Relaxed structures: P21/m Zn3Mo2O9(101) on P2/c ScTaO4(11-1)

1 cell of Zn3Mo2O9(101) on 2 of ScTaO4(11-1), with [010] along [101]; the film is strained by −0.8% and −4.0% in the plane and +2.8% along its normal. The learned potential PET-MAD placed the film on the substrate, for up to three pairs of terminations. DFT then relaxed up to 6 Å on each side of the interface, with the rest of the substrate held and the rest of the film rigid, and the same atoms of each slab alone.

The interface (20 Mo, 186 O, 24 Sc, 24 Ta and 30 Zn atoms), relaxed in r2SCAN+rVV10:
284
Lattice="6.9225 0 0 -0.4368 13.3815 0 0 0 53.76" pbc="T T F"
O 1.936 0.581 7.318
O 5.179 7.272 7.318
O 4.619 0.697 7.43
O 0.94 7.388 7.43
O 0.044 2.716 7.556
O 3.287 9.407 7.556
O 3 3.195 8.102
O 6.243 9.886 8.102
Sc 5.053 2.592 8.163
O 5.248 4.783 8.195
Sc 1.373 9.283 8.163
O 1.569 11.474 8.195
Ta 6.659 6.241 8.282
Ta 2.979 12.932 8.282
Ta 1.483 2.024 8.431
Ta 4.726 8.715 8.431
Sc 3.284 5.258 8.659
Sc 6.527 11.949 8.659
O 1.188 5.183 9.04
O 4.431 11.873 9.04
O 0.154 0.531 9.333
O 3.397 7.222 9.333
O 2.951 0.703 9.662
O 6.193 7.393 9.662
O 5.247 2.498 10.195
O 1.568 9.188 10.195
O 1.092 2.63 10.359
O 4.335 9.32 10.359
O 3.421 4.621 10.591
O -0.259 11.312 10.591
Ta 6.701 1.195 11.126
Sc 1.351 4.528 11.089
Ta 3.021 7.886 11.126
Sc 4.593 11.219 11.089
O 6.254 5.051 11.267
O 2.574 11.742 11.267
O 1.575 6.685 11.443
O 4.818 13.375 11.443
Ta 4.854 3.837 11.596
Ta 1.175 10.527 11.596
Sc 3.242 0.51 11.658
Sc 6.485 7.201 11.658
O 1.181 0.402 12.111
O 4.424 7.092 12.111
O 3.424 2.443 12.34
O -0.255 9.134 12.34
O 6.209 2.551 12.529
O 2.53 9.242 12.529
O 1.587 4.384 13.204
O 4.83 11.075 13.204
O 4.369 4.505 13.398
O 0.69 11.196 13.398
O 6.633 6.528 13.637
O 2.953 13.218 13.637
Ta 2.978 3.083 14.151
Sc 4.6 6.429 14.151
Ta 6.221 9.773 14.151
Sc 0.92 13.12 14.151
O 6.246 0.243 14.287
O 2.566 6.934 14.287
O 1.55 1.879 14.451
O 4.793 8.569 14.451
Sc 6.439 2.383 14.588
Ta 1.138 5.73 14.587
Sc 2.76 9.074 14.588
Ta 4.381 12.42 14.587
O 4.406 2.285 15.101
O 0.727 8.975 15.101
O 6.67 4.307 15.341
O 2.99 10.998 15.341
O 2.529 4.428 15.535
O 5.772 11.119 15.535
O 4.83 6.261 16.21
O 1.15 12.951 16.21
O 0.69 6.382 16.404
O 3.932 13.073 16.404
O 6.633 1.714 16.643
O 2.953 8.404 16.643
Sc 4.6 1.615 17.156
Ta 6.221 4.959 17.157
Sc 0.92 8.306 17.156
Ta 2.541 11.65 17.157
O 2.566 2.119 17.293
O 5.809 8.81 17.293
O 4.793 3.755 17.457
O 1.113 10.446 17.457
Ta 1.138 0.915 17.593
Sc 2.76 4.26 17.594
Ta 4.381 7.606 17.593
Sc 6.003 10.951 17.594
O 0.727 4.161 18.107
O 3.969 10.852 18.107
O 2.99 6.184 18.346
O 6.233 12.874 18.346
O 5.772 6.305 18.54
O 2.093 12.995 18.54
O 4.84 1.444 19.22
O 1.157 8.145 19.208
O 0.686 1.558 19.41
O 3.94 8.253 19.407
O 2.95 3.581 19.632
O 6.197 10.293 19.635
Sc 0.905 3.495 20.104
Sc 4.153 10.174 20.094
Ta 6.179 0.171 20.151
Ta 2.54 6.835 20.181
O 5.798 3.983 20.315
O 2.129 10.688 20.306
O 1.108 5.636 20.459
O 4.346 12.325 20.482
Ta 4.354 2.804 20.627
Sc 5.999 6.162 20.607
Ta 0.689 9.476 20.602
Sc 2.314 12.808 20.614
O 3.969 6.024 21.119
O 0.248 12.736 21.154
O 2.983 1.325 21.337
O 6.237 8.078 21.329
O 2.105 8.183 21.549
O 5.75 1.456 21.596
O 1.179 3.31 22.108
O 4.406 10.039 22.135
O 3.894 3.432 22.396
O 0.249 10.158 22.406
O 6.224 5.581 22.643
O 2.469 12.162 22.724
Sc 0.366 12.108 23.08
Ta 2.547 1.904 23.201
Sc 4.189 5.353 23.173
Ta 5.876 8.641 23.229
O 2.18 5.859 23.319
Ta 0.719 4.577 23.443
O 4.394 7.473 23.518
Ta 3.885 11.146 23.517
O 1.029 0.772 23.607
Sc 5.905 1.389 23.666
Sc 2.344 7.974 23.653
O 5.323 12.521 23.669
O 3.958 1.212 24.116
O 6.194 3.387 24.061
O 0.349 7.89 24.084
O 2.088 3.295 24.416
O 2.706 9.965 24.377
O 5.404 10.011 24.533
O 3.983 4.851 25.291
O 0.795 4.99 25.544
O 2.548 7.633 25.732
Zn 5.795 4.096 25.852
Mo 2.454 4.457 26.225
O 5.88 2.164 26.28
O 0.875 10.123 26.43
Zn 5.778 9.821 26.49
Mo 2.312 9.076 26.715
O 3.782 10.057 26.892
O 2.353 12.824 26.854
O 2.562 2.886 27.011
O 5.966 8.037 27.315
Zn 0.726 12.027 27.341
O 5.675 5.175 27.428
Zn 3.954 12.062 27.441
O 2.522 5.491 27.631
O 5.804 11.531 27.581
Zn 2.686 1.101 27.835
O 0.651 0.648 28.009
Mo 6.112 1.631 27.959
O 2.101 8.444 28.34
O 4.701 0.666 28.384
Mo 5.869 6.633 28.375
O 6.242 2.993 29.045
Zn 2.416 6.711 29.194
O 0.37 6.43 29.422
O 0.917 11.573 29.418
O 4.473 6.732 29.461
O 3.765 11.559 29.47
Zn 5.81 11.341 29.58
O 2.502 1.435 29.822
O 5.845 9.579 30.434
Mo 2.327 11.374 30.491
O 3.989 3.725 30.772
Zn 6.02 3.427 30.936
O 1.167 3.749 30.938
Mo 2.572 2.678 31.05
O 2.482 6.434 31.143
O 2.346 9.777 31.176
O 5.714 12.441 31.248
Zn 0.762 5.773 31.543
Zn 4.223 5.767 31.545
O 2.298 12.476 31.844
O 6.098 1.758 31.91
O 5.966 5.107 31.946
Mo 5.875 8.864 32.043
O 0.384 7.835 32.199
Zn 2.429 8.112 32.159
O 4.459 7.827 32.254
Mo 6.138 0.155 32.614
O 2.619 1.99 32.669
O 5.859 10.089 33.298
Zn 2.687 0.211 33.467
O 1.091 5.247 33.721
O 3.924 5.25 33.695
O 0.206 13.345 33.66
O 4.294 13.335 33.685
Zn 5.969 4.995 33.912
O 2.357 8.499 34.085
O 6.033 3.218 34.714
Mo 2.517 5.048 34.766
O 3.762 10.759 35.129
Zn 5.79 10.475 35.226
O 0.909 10.754 35.183
Mo 2.342 9.726 35.341
O 2.689 0.101 35.434
O 2.553 3.444 35.467
O 5.92 6.107 35.539
Zn 0.532 12.821 35.834
Zn 3.993 12.815 35.836
O 2.505 6.143 36.135
O 5.868 8.806 36.201
O 5.736 12.155 36.237
Mo 6.082 2.531 36.333
Zn 2.636 1.779 36.449
O 0.591 1.502 36.49
O 4.665 1.494 36.545
Mo 5.908 7.204 36.905
O 2.389 9.038 36.959
O 6.066 3.755 37.589
Zn 2.457 7.259 37.757
O 0.412 7.012 37.95
O 4.5 7.001 37.976
O 0.861 12.295 38.012
O 3.694 12.298 37.986
Zn 5.738 12.043 38.203
O 2.564 2.166 38.376
O 5.803 10.266 39.005
Mo 2.286 12.097 39.057
O 3.968 4.426 39.419
Zn 5.996 4.141 39.517
O 1.116 4.421 39.474
Mo 2.549 3.393 39.632
O 2.459 7.149 39.725
O 2.323 10.492 39.758
O 5.69 13.155 39.83
Zn 0.738 6.488 40.125
Zn 4.2 6.482 40.126
O 2.275 13.191 40.425
O 6.074 2.473 40.492
O 5.943 5.821 40.527
Mo 5.852 9.579 40.624
Zn 2.406 8.827 40.74
O 4.435 8.542 40.835
O 0.361 8.55 40.781
Mo 6.12 0.874 41.187
O 2.596 2.685 41.246
O 5.854 10.816 41.867
Zn 2.663 0.892 42.041
O 0.628 0.691 42.229
O 4.703 0.684 42.242
O 1.064 5.74 42.211
O 3.905 5.7 42.165
Zn 5.949 5.536 42.498
O 2.276 9.235 42.641
Mo 2.5 5.633 43.24
O 6.039 3.793 43.414
O 3.725 11.479 43.658
O 0.889 11.492 43.801
Mo 2.312 10.45 43.902
Zn 5.764 11.136 43.876
O 2.68 0.705 44.022
O 5.877 6.72 44.08
O 2.521 4.188 44.246
Zn 0.851 0.193 44.326
Zn 4.502 0.17 44.31
O 2.528 6.992 44.316
O 5.84 9.42 44.79
O 5.704 12.848 44.773
Zn 2.659 2.432 44.877
Mo 6.103 3.169 45.067
O 0.696 2.167 45.277
O 4.586 2.189 45.337
Mo 5.88 7.795 45.469
O 2.406 9.732 45.511
Zn 2.439 7.87 46.039
O 6.135 4.489 46.128
O 0.496 7.618 46.37
O 4.373 7.594 46.42

The strained slab of P21/m Zn3Mo2O9(101) alone (20 Mo, 90 O and 30 Zn atoms), relaxed in r2SCAN+rVV10:
140
Lattice="6.9225 0 0 -0.4368 13.3815 0 0 0 34.56" pbc="T T F"
O 4.031 4.673 6.705
O 0.992 4.643 6.764
O 2.295 7.769 7.008
Zn 5.968 4.393 7.072
O 5.983 2.533 7.608
Mo 2.532 4.475 7.667
O 0.816 10.113 7.829
O 3.836 10.082 7.778
Mo 2.322 9.101 8.054
Zn 5.77 9.838 8.221
O 2.292 12.803 8.342
O 2.576 2.86 8.366
O 5.882 5.271 8.798
Zn 0.655 12.079 8.785
Zn 3.925 12.1 8.809
O 5.916 8.082 8.865
O 2.539 5.568 9.041
O 5.746 11.56 9.086
Mo 6.107 1.82 9.217
O 0.6 0.762 9.283
Zn 2.654 1.127 9.251
O 4.698 0.793 9.501
O 2.379 8.497 9.716
Mo 5.922 6.635 9.87
O 6.19 3.034 10.477
Zn 2.473 6.747 10.622
O 0.434 6.521 10.9
O 4.521 6.578 10.949
O 0.878 11.586 10.88
O 3.72 11.59 10.872
Zn 5.762 11.375 11.071
O 2.523 1.449 11.252
O 5.827 9.583 11.867
Mo 2.304 11.388 11.928
O 3.984 3.738 12.239
Zn 6.018 3.438 12.377
O 1.164 3.759 12.369
Mo 2.57 2.689 12.492
O 2.481 6.445 12.585
O 2.345 9.788 12.618
O 5.712 12.452 12.69
Zn 0.76 5.784 12.985
Zn 4.221 5.778 12.987
O 2.296 12.488 13.285
O 6.096 1.769 13.352
O 5.965 5.118 13.388
Mo 5.874 8.875 13.484
O 0.383 7.846 13.641
Zn 2.428 8.123 13.6
O 4.457 7.838 13.695
Mo 6.137 0.167 14.056
O 2.617 2.001 14.11
O 5.857 10.1 14.74
Zn 2.685 0.223 14.908
O 3.922 5.261 15.137
O 4.292 13.346 15.127
O 0.204 13.356 15.101
O 1.09 5.258 15.163
Zn 5.967 5.006 15.354
O 2.355 8.51 15.527
O 6.031 3.229 16.156
Mo 2.515 5.059 16.208
O 0.907 10.765 16.625
O 3.76 10.77 16.57
Zn 5.788 10.486 16.668
Mo 2.34 9.737 16.782
O 2.688 0.112 16.876
O 2.551 3.455 16.909
O 5.919 6.118 16.981
Zn 0.53 12.832 17.276
Zn 3.991 12.826 17.277
O 2.503 6.154 17.576
O 5.866 8.817 17.643
O 5.735 12.166 17.678
Mo 6.081 2.542 17.775
O 0.59 1.513 17.931
Zn 2.635 1.79 17.891
O 4.664 1.505 17.986
Mo 5.907 7.215 18.347
O 2.387 9.049 18.401
O 6.064 3.766 19.031
Zn 2.455 7.271 19.199
O 0.411 7.023 19.392
O 4.499 7.013 19.418
O 3.692 12.309 19.428
O 0.86 12.306 19.454
Zn 5.737 12.054 19.645
O 2.562 2.177 19.818
O 5.801 10.277 20.447
Mo 2.285 12.108 20.499
O 1.114 4.432 20.916
O 3.967 4.437 20.861
Zn 5.995 4.153 20.959
Mo 2.547 3.404 21.073
O 2.457 7.16 21.166
O 2.321 10.503 21.2
O 5.689 13.166 21.272
Zn 0.737 6.499 21.567
Zn 4.198 6.493 21.568
O 6.073 2.484 21.934
O 2.273 13.202 21.867
O 5.941 5.832 21.969
Mo 5.851 9.59 22.066
O 0.36 8.561 22.222
Zn 2.404 8.838 22.182
O 4.434 8.553 22.277
Mo 6.118 0.885 22.628
O 2.594 2.696 22.688
O 5.852 10.827 23.309
Zn 2.662 0.904 23.482
O 3.904 5.711 23.607
O 0.626 0.702 23.671
O 4.701 0.695 23.683
O 1.063 5.751 23.653
Zn 5.947 5.547 23.94
O 2.275 9.246 24.083
Mo 2.499 5.644 24.682
O 6.037 3.804 24.856
O 3.724 11.49 25.1
O 0.887 11.503 25.242
Mo 2.311 10.461 25.344
Zn 5.762 11.148 25.318
O 2.679 0.717 25.464
O 5.876 6.731 25.522
O 2.519 4.199 25.687
Zn 0.849 0.204 25.768
Zn 4.501 0.181 25.752
O 2.526 7.003 25.758
O 5.839 9.431 26.232
O 5.702 12.859 26.215
Zn 2.658 2.443 26.319
Mo 6.102 3.18 26.509
O 0.694 2.178 26.719
O 4.584 2.2 26.779
Mo 5.878 7.806 26.91
O 2.405 9.743 26.953
Zn 2.437 7.881 27.48
O 6.133 4.5 27.569
O 0.495 7.629 27.812
O 4.372 7.605 27.861
